Relaxed crystal structures

Ga3O3(PO4) (R3m), relaxed in r2SCAN+rVV10:
{"group": "R3m", "cell": {"a": 7.878, "c": 6.732}, "sites": [["Ga", "9b", 0.13, 0.87, 0], ["P", "3a", 0, 0, 0.5905], ["O", "3a", 0, 0, 0.8248], ["O", "9b", 0.2069, 0.7931, 0.7721], ["O", "9b", 0.2262, 0.7738, 0.1979]]}

Al4SiO8 (C2/m), relaxed in r2SCAN+rVV10:
{"group": "C2/m", "cell": {"a": 11.737, "b": 2.852, "c": 9.027, "beta": 125.59}, "sites": [["Al", "4i", 0.2416, 0, 0.6394], ["Al", "4i", 0.4603, 0, 0.2794], ["Si", "2a", 0, 0, 0], ["O", "4i", 0.1122, 0, 0.6977], ["O", "4i", 0.1573, 0, 0.2122], ["O", "4i", 0.3561, 0, 0.5394], ["O", "4i", 0.4414, 0, 0.0715]]}

RbSm(CO3)2 (C2/c), relaxed in r2SCAN+rVV10:
{"group": "C2/c", "cell": {"a": 8.773, "b": 9.549, "c": 7.058, "beta": 110.99}, "sites": [["Rb", "4e", 0, 0.1169, 0.25], ["Sm", "4e", 0, 0.5999, 0.25], ["C", "8f", 0.229, 0.3803, 0.2575], ["O", "8f", 0.0872, 0.3825, 0.11], ["O", "8f", 0.1715, 0.2196, 0.7232], ["O", "8f", 0.2399, 0.0176, 0.6162]]}

Ba3ZnTa2O9 (P-3m1), relaxed in r2SCAN+rVV10:
{"group": "P-3m1", "cell": {"a": 5.764, "c": 7.091}, "sites": [["Ba", "1a", 0, 0, 0], ["Ba", "2d", "1/3", "2/3", 0.3387], ["Zn", "1b", 0, 0, 0.5], ["Ta", "2d", "1/3", "2/3", 0.8245], ["O", "3e", 0.5, 0, 0], ["O", "6i", 0.172, 0.828, 0.6761]]}

Al4SiO8 (P-1), relaxed in r2SCAN+rVV10:
{"group": "P-1", "cell": {"a": 8.119, "b": 7.635, "c": 14.415, "alpha": 90.19, "beta": 110.67, "gamma": 89.77}, "sites": [["Al", "1b", 0, 0, 0.5], ["Al", "1e", 0.5, 0.5, 0], ["Al", "2i", -0.0024, 0.0009, 0.1036], ["Al", "2i", -0.0041, -0.0002, 0.2948], ["Al", "2i", 0.5018, 0.5061, 0.2021], ["Al", "2i", 0.5011, 0.5069, 0.399], ["Al", "2i", 0.2632, 0.2024, 0.0544], ["Si", "2i", 0.148, 0.3488, 0.2239], ["Al", "2i", 0.1493, 0.3408, 0.4273], ["Al", "2i", 0.1528, 0.3239, 0.6309], ["Si", "2i", 0.1477, 0.344, 0.8361], ["Al", "2i", 0.6477, 0.1799, 0.1303], ["Si", "2i", 0.6538, 0.1627, 0.3358], ["Al", "2i", 0.7661, 0.2964, 0.5545], ["Al", "2i", 0.6434, 0.1517, 0.7226], ["Al", "2i", 0.6487, 0.1574, 0.9268], ["O", "2i", 0.3795, 0.4039, 0.0791], ["O", "2i", 0.3495, 0.4189, 0.2691], ["O", "2i", 0.3562, 0.4369, 0.4695], ["O", "2i", 0.3591, 0.4187, 0.6711], ["O", "2i", 0.3441, 0.426, 0.8705], ["O", "2i", 0.8509, 0.0776, 0.169], ["O", "2i", 0.8533, 0.0828, 0.3695], ["O", "2i", 0.8794, 0.0932, 0.5796], ["O", "2i", 0.8607, 0.0756, 0.7729], ["O", "2i", 0.8532, 0.0484, 0.9692], ["O", "2i", 0.1252, 0.2237, 0.1281], ["O", "2i", 0.1107, 0.2357, 0.3125], ["O", "2i", 0.1287, 0.2103, 0.5203], ["O", "2i", 0.1313, 0.225, 0.738], ["O", "2i", 0.1312, 0.2211, 0.9249], ["O", "2i", 0.6281, 0.2891, 0.0197], ["O", "2i", 0.6342, 0.2844, 0.2378], ["O", "2i", 0.6407, 0.2908, 0.4244], ["O", "2i", 0.6291, 0.2885, 0.6242], ["O", "2i", 0.6113, 0.2759, 0.8198], ["O", "2i", 0.0043, 0.5065, 0.1911], ["O", "2i", 0.5082, 0.0154, 0.31], ["O", "2i", 0.4532, 0.0523, 0.0905], ["O", "2i", 0.9548, 0.4502, 0.5907]]}
